Relaxed structures from a DFT study of an adlayer of Me-amd on Rh(111)

They can include metastable forms and reference structures, such as a clean host or a free molecule. Learned potentials proposed many of the starting structures, and made any amorphous part.

A slab (C4H9N2Rh100), relaxed in rev-vdW-DF2 with the first 50 atoms held:
115
Lattice="13.4753 0 0 -6.7377 11.67 0 0 0 25" pbc="T T F"
Rh 0 1.556 6
Rh 2.695 1.556 6
Rh 5.39 1.556 6
Rh 8.085 1.556 6
Rh 10.78 1.556 6
Rh -1.347 3.89 6
Rh 1.348 3.89 6
Rh 4.043 3.89 6
Rh 6.738 3.89 6
Rh 9.433 3.89 6
Rh -2.695 6.224 6
Rh 0 6.224 6
Rh 2.695 6.224 6
Rh 5.39 6.224 6
Rh 8.085 6.224 6
Rh -4.043 8.558 6
Rh -1.347 8.558 6
Rh 1.348 8.558 6
Rh 4.043 8.558 6
Rh 6.738 8.558 6
Rh -5.39 10.892 6
Rh -2.695 10.892 6
Rh 0 10.892 6
Rh 2.695 10.892 6
Rh 5.39 10.892 6
Rh 1.348 0.778 8.2
Rh 4.043 0.778 8.2
Rh 6.738 0.778 8.2
Rh 9.433 0.778 8.2
Rh 12.128 0.778 8.2
Rh 0 3.112 8.2
Rh 2.695 3.112 8.2
Rh 5.39 3.112 8.2
Rh 8.085 3.112 8.2
Rh 10.78 3.112 8.2
Rh -1.347 5.446 8.2
Rh 1.348 5.446 8.2
Rh 4.043 5.446 8.2
Rh 6.738 5.446 8.2
Rh 9.433 5.446 8.2
Rh -2.695 7.78 8.2
Rh 0 7.78 8.2
Rh 2.695 7.78 8.2
Rh 5.39 7.78 8.2
Rh 8.085 7.78 8.2
Rh -4.043 10.114 8.2
Rh -1.347 10.114 8.2
Rh 1.348 10.114 8.2
Rh 4.043 10.114 8.2
Rh 6.738 10.114 8.2
Rh 2.695 0.001 10.359
Rh 5.394 0.001 10.358
Rh 10.781 0 10.379
Rh 13.472 0 10.356
Rh 1.343 2.334 10.358
Rh 4.043 2.334 10.359
Rh 6.747 2.328 10.361
Rh 9.449 2.323 10.384
Rh 12.113 2.323 10.384
Rh -0.003 4.664 10.358
Rh 2.694 4.668 10.358
Rh 5.39 4.668 10.359
Rh 8.086 4.664 10.358
Rh 10.779 4.665 10.357
Rh -4.043 7.001 10.361
Rh -1.347 7.001 10.358
Rh 1.349 7.006 10.358
Rh 4.04 7.006 10.358
Rh 6.737 7.002 10.359
Rh -5.39 9.336 10.358
Rh -2.695 9.337 10.361
Rh 0.002 9.339 10.357
Rh 5.388 9.339 10.356
Rh 2.697 9.354 10.384
Rh 1.366 11.661 10.384
Rh 0.021 1.552 12.523
Rh 2.698 1.556 12.531
Rh 5.384 1.558 12.529
Rh 8.053 1.574 12.525
Rh -1.339 3.901 12.523
Rh 1.353 3.89 12.53
Rh 4.043 3.89 12.529
Rh 6.733 3.894 12.529
Rh 9.425 3.905 12.525
Rh -2.692 6.226 12.528
Rh 0.004 6.222 12.531
Rh 2.698 6.22 12.53
Rh 5.392 6.222 12.531
Rh 8.086 6.223 12.53
Rh 1.342 8.546 12.523
Rh 4.057 8.542 12.523
Rh -4.039 8.556 12.529
Rh -1.348 8.554 12.528
Rh 6.745 8.552 12.529
Rh -5.381 10.888 12.529
Rh -2.694 10.891 12.53
Rh -0.017 10.891 12.525
Rh 5.424 10.873 12.517
Rh 10.778 1.554 12.642
Rh 2.696 10.896 12.642
N 10.718 1.383 14.662
N 2.814 11.034 14.662
H 11.43 3.349 14.809
H 1.467 9.436 14.812
C 10.229 0.32 15.311
C 11.356 2.446 15.438
C 2.216 9.949 15.438
H -1.093 2.173 15.743
H 2.967 9.195 15.737
H 10.765 2.717 16.327
H 1.693 10.323 16.332
C 10.447 0.19 16.801
H 11.369 0.692 17.108
H 3.787 10.807 17.093
H 9.612 0.636 17.366

A slab (C4H9N2Rh100), relaxed in rev-vdW-DF2 with the first 50 atoms held:
115
Lattice="13.4753 0 0 -6.7377 11.67 0 0 0 25" pbc="T T F"
Rh 0 1.556 6
Rh 2.695 1.556 6
Rh 5.39 1.556 6
Rh 8.085 1.556 6
Rh 10.78 1.556 6
Rh -1.347 3.89 6
Rh 1.348 3.89 6
Rh 4.043 3.89 6
Rh 6.738 3.89 6
Rh 9.433 3.89 6
Rh -2.695 6.224 6
Rh 0 6.224 6
Rh 2.695 6.224 6
Rh 5.39 6.224 6
Rh 8.085 6.224 6
Rh -4.043 8.558 6
Rh -1.347 8.558 6
Rh 1.348 8.558 6
Rh 4.043 8.558 6
Rh 6.738 8.558 6
Rh -5.39 10.892 6
Rh -2.695 10.892 6
Rh 0 10.892 6
Rh 2.695 10.892 6
Rh 5.39 10.892 6
Rh 1.348 0.778 8.2
Rh 4.043 0.778 8.2
Rh 6.738 0.778 8.2
Rh 9.433 0.778 8.2
Rh 12.128 0.778 8.2
Rh 0 3.112 8.2
Rh 2.695 3.112 8.2
Rh 5.39 3.112 8.2
Rh 8.085 3.112 8.2
Rh 10.78 3.112 8.2
Rh -1.347 5.446 8.2
Rh 1.348 5.446 8.2
Rh 4.043 5.446 8.2
Rh 6.738 5.446 8.2
Rh 9.433 5.446 8.2
Rh -2.695 7.78 8.2
Rh 0 7.78 8.2
Rh 2.695 7.78 8.2
Rh 5.39 7.78 8.2
Rh 8.085 7.78 8.2
Rh -4.043 10.114 8.2
Rh -1.347 10.114 8.2
Rh 1.348 10.114 8.2
Rh 4.043 10.114 8.2
Rh 6.738 10.114 8.2
Rh 2.694 0.001 10.359
Rh 5.391 0.002 10.356
Rh 1.346 2.332 10.353
Rh 4.047 2.337 10.355
Rh 6.749 2.331 10.362
Rh 9.457 2.318 10.401
Rh 12.121 2.331 10.361
Rh -0.001 4.665 10.358
Rh 2.699 4.671 10.355
Rh 5.395 4.671 10.359
Rh 8.09 4.663 10.364
Rh 10.779 4.664 10.36
Rh -4.043 7.002 10.361
Rh -1.348 7.001 10.359
Rh 1.35 7.003 10.354
Rh 4.046 7.014 10.358
Rh 6.737 7.009 10.363
Rh -2.696 9.337 10.36
Rh 0.001 9.337 10.354
Rh 2.694 9.345 10.376
Rh 8.082 9.337 10.36
Rh 5.388 9.362 10.399
Rh 1.354 11.667 10.369
Rh 4.042 11.667 10.373
Rh 6.735 11.667 10.357
Rh 0.052 1.585 12.489
Rh 2.711 1.558 12.525
Rh 5.39 1.56 12.53
Rh 8.068 1.57 12.53
Rh -1.347 3.904 12.526
Rh 1.361 3.899 12.523
Rh 4.048 3.891 12.528
Rh 6.738 3.892 12.53
Rh 9.441 3.891 12.538
Rh -2.695 6.224 12.53
Rh 0.001 6.217 12.53
Rh 2.701 6.219 12.53
Rh 5.393 6.221 12.532
Rh 8.087 6.223 12.533
Rh 1.334 8.528 12.515
Rh 4.044 8.535 12.53
Rh -4.041 8.555 12.53
Rh -1.352 8.552 12.527
Rh 6.743 8.56 12.537
Rh -5.378 10.883 12.524
Rh -2.697 10.892 12.53
Rh -0.027 10.89 12.514
Rh 10.774 1.528 12.633
Rh 2.65 10.868 12.606
Rh 5.38 10.904 12.624
N 11.507 0.4 14.389
H -0.317 1.752 14.493
N 2.758 10.934 14.629
H 0.746 10.454 14.906
C 12.593 1.047 15.146
C 3.849 11.405 15.183
C 1.705 10.323 15.433
H -0.159 0.32 15.547
H 1.875 9.237 15.544
H 12.194 1.68 15.955
H 1.613 10.793 16.423
C 4.13 11.214 16.65
H 5.196 11.018 16.815
H 3.567 10.367 17.052
H 10.603 0.443 17.229

A slab (C8H18N4Rh100), relaxed in rev-vdW-DF2 with the first 50 atoms held:
130
Lattice="13.4753 0 0 -6.7377 11.67 0 0 0 25" pbc="T T F"
Rh 0 1.556 6
Rh 2.695 1.556 6
Rh 5.39 1.556 6
Rh 8.085 1.556 6
Rh 10.78 1.556 6
Rh -1.347 3.89 6
Rh 1.348 3.89 6
Rh 4.043 3.89 6
Rh 6.738 3.89 6
Rh 9.433 3.89 6
Rh -2.695 6.224 6
Rh 0 6.224 6
Rh 2.695 6.224 6
Rh 5.39 6.224 6
Rh 8.085 6.224 6
Rh -4.043 8.558 6
Rh -1.347 8.558 6
Rh 1.348 8.558 6
Rh 4.043 8.558 6
Rh 6.738 8.558 6
Rh -5.39 10.892 6
Rh -2.695 10.892 6
Rh 0 10.892 6
Rh 2.695 10.892 6
Rh 5.39 10.892 6
Rh 1.348 0.778 8.2
Rh 4.043 0.778 8.2
Rh 6.738 0.778 8.2
Rh 9.433 0.778 8.2
Rh 12.128 0.778 8.2
Rh 0 3.112 8.2
Rh 2.695 3.112 8.2
Rh 5.39 3.112 8.2
Rh 8.085 3.112 8.2
Rh 10.78 3.112 8.2
Rh -1.347 5.446 8.2
Rh 1.348 5.446 8.2
Rh 4.043 5.446 8.2
Rh 6.738 5.446 8.2
Rh 9.433 5.446 8.2
Rh -2.695 7.78 8.2
Rh 0 7.78 8.2
Rh 2.695 7.78 8.2
Rh 5.39 7.78 8.2
Rh 8.085 7.78 8.2
Rh -4.043 10.114 8.2
Rh -1.347 10.114 8.2
Rh 1.348 10.114 8.2
Rh 4.043 10.114 8.2
Rh 6.738 10.114 8.2
Rh 2.698 0.005 10.356
Rh 5.392 0.004 10.355
Rh 13.473 0 10.355
Rh 1.351 2.337 10.354
Rh 6.748 2.327 10.375
Rh 9.417 2.323 10.382
Rh 12.12 2.329 10.357
Rh 4.049 2.353 10.383
Rh 0.005 4.669 10.355
Rh 2.714 4.66 10.38
Rh 5.393 4.665 10.377
Rh 8.083 4.665 10.351
Rh 10.779 4.664 10.355
Rh -1.346 7.003 10.357
Rh 1.36 7.001 10.358
Rh 4.058 6.995 10.382
Rh 6.723 6.991 10.383
Rh 9.429 7.002 10.357
Rh -2.695 9.336 10.355
Rh 0.002 9.339 10.355
Rh 2.693 9.348 10.379
Rh 5.387 9.335 10.352
Rh 8.082 9.333 10.357
Rh 1.347 11.669 10.383
Rh 4.026 11.661 10.384
Rh 2.69 1.544 12.522
Rh 5.385 1.535 12.513
Rh 0.008 1.556 12.527
Rh 10.818 1.578 12.519
Rh -1.338 3.896 12.528
Rh 1.332 3.891 12.521
Rh 6.764 3.885 12.504
Rh 9.451 3.904 12.524
Rh -2.692 6.224 12.529
Rh -0.006 6.226 12.528
Rh 2.662 6.239 12.523
Rh 8.106 6.223 12.52
Rh 1.328 8.549 12.522
Rh -4.039 8.557 12.527
Rh -1.354 8.552 12.528
Rh 4.041 8.561 12.514
Rh 6.748 8.568 12.52
Rh -5.387 10.891 12.53
Rh -2.699 10.885 12.529
Rh -0.032 10.87 12.525
Rh 5.413 10.895 12.52
Rh 8.101 1.548 12.639
Rh 4.04 3.894 12.645
Rh 5.387 6.22 12.647
Rh 2.701 10.901 12.637
N 8.192 1.403 14.668
N 4.131 4.045 14.675
N 5.325 6.049 14.675
N 2.634 11.063 14.667
H 2.763 2.464 14.802
H 6.852 3.002 14.797
H 6.115 7.985 14.813
H 3.382 9.113 14.802
C 8.866 0.447 15.317
C 4.801 5.003 15.325
C 7.582 2.482 15.44
C 3.292 10.011 15.437
C 3.484 2.988 15.45
C 5.99 7.094 15.451
H 4.312 10.301 15.749
H 4.208 2.233 15.807
H 8.325 3.232 15.769
H 7 6.786 15.778
H 7.034 2.099 16.319
H 2.918 3.391 16.306
H 5.397 7.397 16.33
H 2.703 9.722 16.324
C 9.067 0.561 16.812
C 4.981 4.905 16.824
H 10.016 0.106 17.114
H 9.082 1.609 17.128
H 5.954 5.31 17.126
H 4.926 3.866 17.165
H 8.259 0.051 17.362
H 4.201 5.476 17.356

A slab (C8H18N4Rh100), relaxed in rev-vdW-DF2 with the first 50 atoms held:
130
Lattice="13.4753 0 0 -6.7377 11.67 0 0 0 25" pbc="T T F"
Rh 0 1.556 6
Rh 2.695 1.556 6
Rh 5.39 1.556 6
Rh 8.085 1.556 6
Rh 10.78 1.556 6
Rh -1.347 3.89 6
Rh 1.348 3.89 6
Rh 4.043 3.89 6
Rh 6.738 3.89 6
Rh 9.433 3.89 6
Rh -2.695 6.224 6
Rh 0 6.224 6
Rh 2.695 6.224 6
Rh 5.39 6.224 6
Rh 8.085 6.224 6
Rh -4.043 8.558 6
Rh -1.347 8.558 6
Rh 1.348 8.558 6
Rh 4.043 8.558 6
Rh 6.738 8.558 6
Rh -5.39 10.892 6
Rh -2.695 10.892 6
Rh 0 10.892 6
Rh 2.695 10.892 6
Rh 5.39 10.892 6
Rh 1.348 0.778 8.2
Rh 4.043 0.778 8.2
Rh 6.738 0.778 8.2
Rh 9.433 0.778 8.2
Rh 12.128 0.778 8.2
Rh 0 3.112 8.2
Rh 2.695 3.112 8.2
Rh 5.39 3.112 8.2
Rh 8.085 3.112 8.2
Rh 10.78 3.112 8.2
Rh -1.347 5.446 8.2
Rh 1.348 5.446 8.2
Rh 4.043 5.446 8.2
Rh 6.738 5.446 8.2
Rh 9.433 5.446 8.2
Rh -2.695 7.78 8.2
Rh 0 7.78 8.2
Rh 2.695 7.78 8.2
Rh 5.39 7.78 8.2
Rh 8.085 7.78 8.2
Rh -4.043 10.114 8.2
Rh -1.347 10.114 8.2
Rh 1.348 10.114 8.2
Rh 4.043 10.114 8.2
Rh 6.738 10.114 8.2
Rh 0.003 0.001 10.349
Rh 5.388 9.329 10.347
Rh 2.7 0.005 10.353
Rh 5.392 0.004 10.353
Rh 8.086 0.006 10.379
Rh 10.773 0.004 10.355
Rh 1.345 2.337 10.351
Rh 6.741 2.334 10.364
Rh 9.427 2.327 10.378
Rh 12.1 2.323 10.403
Rh 4.043 2.353 10.376
Rh -0.003 4.665 10.36
Rh 2.708 4.662 10.379
Rh 5.388 4.667 10.379
Rh 8.083 4.663 10.352
Rh 10.777 4.663 10.359
Rh -1.346 7.002 10.358
Rh 1.356 7.006 10.361
Rh 4.055 6.997 10.378
Rh 6.725 6.989 10.377
Rh 9.43 7.001 10.357
Rh -2.693 9.335 10.357
Rh 0.002 9.341 10.359
Rh 8.084 9.331 10.356
Rh 2.692 9.365 10.405
Rh 2.688 1.543 12.52
Rh 5.378 1.539 12.502
Rh 0.016 1.559 12.525
Rh -1.348 3.892 12.541
Rh 1.329 3.89 12.522
Rh 6.761 3.897 12.499
Rh 9.448 3.909 12.526
Rh -2.689 6.225 12.532
Rh -0.006 6.226 12.533
Rh 2.66 6.241 12.519
Rh 8.107 6.22 12.519
Rh -4.034 8.556 12.527
Rh -1.348 8.553 12.53
Rh 1.339 8.562 12.541
Rh 4.037 8.556 12.52
Rh 6.756 8.555 12.515
Rh -5.37 10.888 12.525
Rh -2.691 10.884 12.527
Rh -0.014 10.874 12.53
Rh 5.443 10.868 12.486
Rh 10.801 1.523 12.623
Rh 8.054 1.565 12.602
Rh 4.034 3.899 12.64
Rh 5.381 6.219 12.645
Rh 2.727 10.897 12.629
N 10.159 0.39 14.409
H 5.094 10.741 14.519
N 8.155 1.539 14.627
N 4.069 4.074 14.672
N 5.279 6.068 14.676
H 3.285 2.138 14.83
H 6.191 2.214 14.833
H 6.652 7.641 14.824
C 9.235 1.053 15.193
C 4.503 11.42 15.174
C 4.573 5.131 15.319
C 7.117 2.181 15.427
C 3.355 3.055 15.438
C 5.897 7.14 15.452
H 11.946 0.482 15.597
H 7.389 3.225 15.671
H 2.322 3.367 15.681
H 5.16 7.906 15.76
H 4.1 10.771 15.971
H 6.418 6.755 16.345
H 6.91 1.622 16.354
H 3.884 2.792 16.37
C 9.491 1.229 16.667
C 4.324 5.274 16.806
H 10.548 1.456 16.851
H 8.894 2.049 17.077
H 3.342 4.869 17.074
H 4.348 6.325 17.11
H 9.246 0.311 17.227
H 5.083 4.734 17.396

A slab (C8H18N4Rh100), relaxed in rev-vdW-DF2 with the first 50 atoms held:
130
Lattice="13.4753 0 0 -6.7377 11.67 0 0 0 25" pbc="T T F"
Rh 0 1.556 6
Rh 2.695 1.556 6
Rh 5.39 1.556 6
Rh 8.085 1.556 6
Rh 10.78 1.556 6
Rh -1.347 3.89 6
Rh 1.348 3.89 6
Rh 4.043 3.89 6
Rh 6.738 3.89 6
Rh 9.433 3.89 6
Rh -2.695 6.224 6
Rh 0 6.224 6
Rh 2.695 6.224 6
Rh 5.39 6.224 6
Rh 8.085 6.224 6
Rh -4.043 8.558 6
Rh -1.347 8.558 6
Rh 1.348 8.558 6
Rh 4.043 8.558 6
Rh 6.738 8.558 6
Rh -5.39 10.892 6
Rh -2.695 10.892 6
Rh 0 10.892 6
Rh 2.695 10.892 6
Rh 5.39 10.892 6
Rh 1.348 0.778 8.2
Rh 4.043 0.778 8.2
Rh 6.738 0.778 8.2
Rh 9.433 0.778 8.2
Rh 12.128 0.778 8.2
Rh 0 3.112 8.2
Rh 2.695 3.112 8.2
Rh 5.39 3.112 8.2
Rh 8.085 3.112 8.2
Rh 10.78 3.112 8.2
Rh -1.347 5.446 8.2
Rh 1.348 5.446 8.2
Rh 4.043 5.446 8.2
Rh 6.738 5.446 8.2
Rh 9.433 5.446 8.2
Rh -2.695 7.78 8.2
Rh 0 7.78 8.2
Rh 2.695 7.78 8.2
Rh 5.39 7.78 8.2
Rh 8.085 7.78 8.2
Rh -4.043 10.114 8.2
Rh -1.347 10.114 8.2
Rh 1.348 10.114 8.2
Rh 4.043 10.114 8.2
Rh 6.738 10.114 8.2
Rh 2.698 0.005 10.356
Rh 5.392 0.005 10.355
Rh 13.473 0 10.354
Rh 1.351 2.337 10.354
Rh 6.749 2.326 10.379
Rh 9.418 2.322 10.382
Rh 12.119 2.329 10.359
Rh 4.049 2.354 10.385
Rh 0.004 4.669 10.355
Rh 2.714 4.66 10.38
Rh 5.393 4.665 10.377
Rh 8.083 4.665 10.351
Rh 10.779 4.664 10.355
Rh -1.346 7.003 10.356
Rh 1.36 7.001 10.358
Rh 4.059 6.994 10.383
Rh 6.723 6.991 10.381
Rh 9.429 7.002 10.357
Rh -2.695 9.337 10.356
Rh 0.002 9.339 10.354
Rh 2.693 9.35 10.383
Rh 5.387 9.335 10.353
Rh 8.083 9.333 10.357
Rh 1.347 11.668 10.378
Rh 4.026 11.662 10.385
Rh 2.69 1.543 12.521
Rh 5.384 1.535 12.517
Rh 0.008 1.556 12.527
Rh 10.817 1.578 12.522
Rh -1.338 3.897 12.528
Rh 1.331 3.892 12.52
Rh 6.764 3.883 12.505
Rh 9.452 3.904 12.523
Rh -2.691 6.224 12.529
Rh -0.005 6.226 12.528
Rh 2.663 6.239 12.523
Rh 8.107 6.224 12.518
Rh 1.328 8.548 12.524
Rh -4.039 8.557 12.527
Rh -1.354 8.552 12.528
Rh 4.042 8.561 12.515
Rh 6.748 8.567 12.519
Rh -5.386 10.89 12.53
Rh -2.699 10.885 12.529
Rh -0.032 10.87 12.521
Rh 5.413 10.896 12.52
Rh 8.097 1.549 12.639
Rh 4.039 3.893 12.645
Rh 5.388 6.219 12.648
Rh 2.698 10.897 12.637
N 8.17 1.392 14.667
N 4.109 4.057 14.675
N 5.351 6.031 14.675
N 2.599 11.043 14.667
H 2.685 2.524 14.796
H 7.401 3.335 14.794
H 6.214 7.936 14.815
H 3.913 9.419 14.78
C 8.684 0.341 15.318
C 4.801 4.998 15.325
C 7.535 2.453 15.443
C 3.22 9.97 15.439
C 3.412 3.033 15.451
C 6.053 7.051 15.452
H 6.534 2.153 15.806
H 4.102 2.257 15.832
H 7.05 6.706 15.784
H 2.474 9.242 15.809
H 8.156 2.768 16.3
H 2.845 3.466 16.292
H 5.469 7.376 16.33
H 3.813 10.358 16.285
C 8.521 0.253 16.819
C 4.974 4.901 16.825
H 7.567 0.691 17.134
H 5.969 5.251 17.123
H 4.857 3.872 17.176
H 1.804 10.884 17.161
H 9.328 0.798 17.336
H 4.231 5.523 17.352

A slab (C8H18N4Rh100), relaxed in rev-vdW-DF2 with the first 50 atoms held:
130
Lattice="13.4753 0 0 -6.7377 11.67 0 0 0 25" pbc="T T F"
Rh 0 1.556 6
Rh 2.695 1.556 6
Rh 5.39 1.556 6
Rh 8.085 1.556 6
Rh 10.78 1.556 6
Rh -1.347 3.89 6
Rh 1.348 3.89 6
Rh 4.043 3.89 6
Rh 6.738 3.89 6
Rh 9.433 3.89 6
Rh -2.695 6.224 6
Rh 0 6.224 6
Rh 2.695 6.224 6
Rh 5.39 6.224 6
Rh 8.085 6.224 6
Rh -4.043 8.558 6
Rh -1.347 8.558 6
Rh 1.348 8.558 6
Rh 4.043 8.558 6
Rh 6.738 8.558 6
Rh -5.39 10.892 6
Rh -2.695 10.892 6
Rh 0 10.892 6
Rh 2.695 10.892 6
Rh 5.39 10.892 6
Rh 1.348 0.778 8.2
Rh 4.043 0.778 8.2
Rh 6.738 0.778 8.2
Rh 9.433 0.778 8.2
Rh 12.128 0.778 8.2
Rh 0 3.112 8.2
Rh 2.695 3.112 8.2
Rh 5.39 3.112 8.2
Rh 8.085 3.112 8.2
Rh 10.78 3.112 8.2
Rh -1.347 5.446 8.2
Rh 1.348 5.446 8.2
Rh 4.043 5.446 8.2
Rh 6.738 5.446 8.2
Rh 9.433 5.446 8.2
Rh -2.695 7.78 8.2
Rh 0 7.78 8.2
Rh 2.695 7.78 8.2
Rh 5.39 7.78 8.2
Rh 8.085 7.78 8.2
Rh -4.043 10.114 8.2
Rh -1.347 10.114 8.2
Rh 1.348 10.114 8.2
Rh 4.043 10.114 8.2
Rh 6.738 10.114 8.2
Rh 1.35 2.335 10.349
Rh 2.696 0.003 10.353
Rh 5.393 0.018 10.376
Rh 10.778 -0.001 10.371
Rh 4.066 2.327 10.377
Rh 6.748 2.331 10.383
Rh 9.451 2.319 10.393
Rh 12.122 2.334 10.356
Rh 0 4.666 10.356
Rh 2.708 4.666 10.354
Rh 5.412 4.66 10.381
Rh 8.078 4.653 10.384
Rh 10.775 4.665 10.357
Rh -1.348 7.001 10.356
Rh 1.349 7.002 10.352
Rh 4.046 7.01 10.358
Rh 6.736 7.004 10.358
Rh 9.429 6.997 10.358
Rh -2.695 9.341 10.357
Rh -0.002 9.341 10.35
Rh 2.693 9.341 10.369
Rh 8.082 9.337 10.358
Rh 5.388 9.364 10.402
Rh 1.354 11.669 10.371
Rh 6.732 11.667 10.36
Rh 0.048 1.588 12.485
Rh 2.689 1.557 12.516
Rh 8.099 1.551 12.517
Rh -1.345 3.904 12.528
Rh 1.352 3.904 12.522
Rh 4.013 3.911 12.517
Rh 9.457 3.889 12.527
Rh -2.692 6.225 12.529
Rh -0.003 6.219 12.528
Rh 2.692 6.224 12.528
Rh 5.385 6.238 12.525
Rh 8.093 6.236 12.523
Rh -1.352 8.549 12.525
Rh 1.332 8.53 12.515
Rh 4.043 8.533 12.532
Rh -4.041 8.555 12.53
Rh 6.744 8.563 12.536
Rh -5.382 10.879 12.521
Rh -2.705 10.88 12.52
Rh -0.02 10.878 12.504
Rh 10.79 1.538 12.625
Rh 5.387 1.566 12.646
Rh 6.729 3.888 12.645
Rh 2.658 10.855 12.606
Rh 5.369 10.9 12.629
N 11.481 0.444 14.396
H 0.002 1.186 14.506
N 2.753 10.941 14.632
N 5.441 1.736 14.676
N 6.625 3.745 14.674
H 7.997 5.319 14.824
H -2.054 11.46 14.839
H 1.279 9.491 14.907
C 12.581 1.061 15.156
C 3.699 11.664 15.182
C 5.929 2.803 15.32
C 4.739 0.711 15.444
C 7.228 4.83 15.445
C 1.686 10.364 15.441
H -1.157 2.058 15.545
H 0.858 11.084 15.574
H 3.701 1.009 15.682
H 6.489 5.603 15.723
H 12.917 0.404 15.976
H 5.267 0.459 16.38
H 7.732 4.458 16.353
H 2.049 10.024 16.423
C 10.388 0.369 16.641
H 10.742 1.397 16.785
C 5.673 2.953 16.804
H 9.366 0.305 17.029
H 4.703 2.524 17.076
H 5.667 4.008 17.097
H 4.291 11.38 17.25
H 6.446 2.441 17.401

A slab (C12H27N6Rh100), relaxed in rev-vdW-DF2 with the first 50 atoms held:
145
Lattice="13.4753 0 0 -6.7377 11.67 0 0 0 25" pbc="T T F"
Rh 0 1.556 6
Rh 2.695 1.556 6
Rh 5.39 1.556 6
Rh 8.085 1.556 6
Rh 10.78 1.556 6
Rh -1.347 3.89 6
Rh 1.348 3.89 6
Rh 4.043 3.89 6
Rh 6.738 3.89 6
Rh 9.433 3.89 6
Rh -2.695 6.224 6
Rh 0 6.224 6
Rh 2.695 6.224 6
Rh 5.39 6.224 6
Rh 8.085 6.224 6
Rh -4.043 8.558 6
Rh -1.347 8.558 6
Rh 1.348 8.558 6
Rh 4.043 8.558 6
Rh 6.738 8.558 6
Rh -5.39 10.892 6
Rh -2.695 10.892 6
Rh 0 10.892 6
Rh 2.695 10.892 6
Rh 5.39 10.892 6
Rh 1.348 0.778 8.2
Rh 4.043 0.778 8.2
Rh 6.738 0.778 8.2
Rh 9.433 0.778 8.2
Rh 12.128 0.778 8.2
Rh 0 3.112 8.2
Rh 2.695 3.112 8.2
Rh 5.39 3.112 8.2
Rh 8.085 3.112 8.2
Rh 10.78 3.112 8.2
Rh -1.347 5.446 8.2
Rh 1.348 5.446 8.2
Rh 4.043 5.446 8.2
Rh 6.738 5.446 8.2
Rh 9.433 5.446 8.2
Rh -2.695 7.78 8.2
Rh 0 7.78 8.2
Rh 2.695 7.78 8.2
Rh 5.39 7.78 8.2
Rh 8.085 7.78 8.2
Rh -4.043 10.114 8.2
Rh -1.347 10.114 8.2
Rh 1.348 10.114 8.2
Rh 4.043 10.114 8.2
Rh 6.738 10.114 8.2
Rh 1.352 2.333 10.348
Rh 8.084 4.665 10.348
Rh -0.001 9.339 10.349
Rh 5.391 9.336 10.35
Rh 2.697 0.005 10.373
Rh 4.048 2.349 10.379
Rh 6.749 2.321 10.377
Rh 9.418 2.322 10.379
Rh 12.121 2.324 10.356
Rh 0.004 4.668 10.353
Rh 2.714 4.66 10.377
Rh 5.394 4.664 10.375
Rh 10.779 4.664 10.352
Rh -4.045 7.012 10.355
Rh -1.348 7.005 10.352
Rh 1.36 7 10.357
Rh 4.06 6.994 10.381
Rh 6.726 6.994 10.379
Rh -5.391 9.352 10.383
Rh -2.697 9.354 10.379
Rh 2.694 9.351 10.38
Rh -6.722 11.663 10.377
Rh -1.362 11.667 10.378
Rh 1.344 11.667 10.373
Rh 4.03 11.662 10.384
Rh 0.001 1.576 12.516
Rh 2.689 1.58 12.508
Rh 5.391 1.556 12.51
Rh 10.814 1.578 12.521
Rh -1.34 3.896 12.528
Rh 1.331 3.897 12.519
Rh 6.764 3.884 12.502
Rh 9.452 3.901 12.52
Rh -2.69 6.215 12.527
Rh -0.005 6.224 12.527
Rh 2.664 6.241 12.521
Rh 8.105 6.214 12.517
Rh -4.043 8.517 12.521
Rh -1.346 8.535 12.517
Rh 1.33 8.545 12.518
Rh 4.04 8.56 12.512
Rh 6.739 8.553 12.515
Rh -0.018 10.873 12.506
Rh 5.398 10.894 12.51
Rh 8.098 1.552 12.642
Rh 4.042 3.9 12.644
Rh 5.388 6.219 12.648
Rh -5.382 10.89 12.646
Rh -2.701 10.883 12.64
Rh 2.695 10.898 12.644
N 8.181 1.407 14.679
N 4.123 4.046 14.68
N 5.34 6.036 14.681
N -2.868 10.877 14.677
N -5.199 10.95 14.68
N 2.562 11.031 14.678
H 2.759 2.462 14.787
H 7.484 3.378 14.786
H 6.191 7.942 14.808
H 3.793 9.344 14.802
H -0.817 10.471 14.781
H 6.197 10.754 14.807
C 8.673 0.348 15.329
C 4.799 4.999 15.331
C -4.03 10.99 15.329
C -1.631 10.8 15.45
C 7.614 2.508 15.452
C 3.451 3.005 15.453
C 6.025 7.066 15.457
C 3.12 9.927 15.454
C 7.043 11.038 15.456
H 0.108 0.399 15.808
H 7.02 6.731 15.806
H 2.337 9.232 15.811
H 5.4 0.115 15.862
H 4.164 2.262 15.859
H 6.616 2.258 15.862
H 8.278 2.823 16.276
H 2.85 3.423 16.279
H 5.427 7.4 16.323
H -1.698 10.065 16.271
H 3.715 10.281 16.315
H 7.045 10.351 16.321
C 8.523 0.252 16.832
C 4.964 4.911 16.833
C -4.035 11.171 16.832
H 1.904 0.188 17.137
H 5.955 5.27 17.136
H 1.611 10.884 17.139
H 7.684 0.856 17.192
H 4.854 3.882 17.19
H -3.084 11.577 17.192
H 9.434 0.603 17.345
H -4.208 10.211 17.346
H 4.213 5.53 17.352
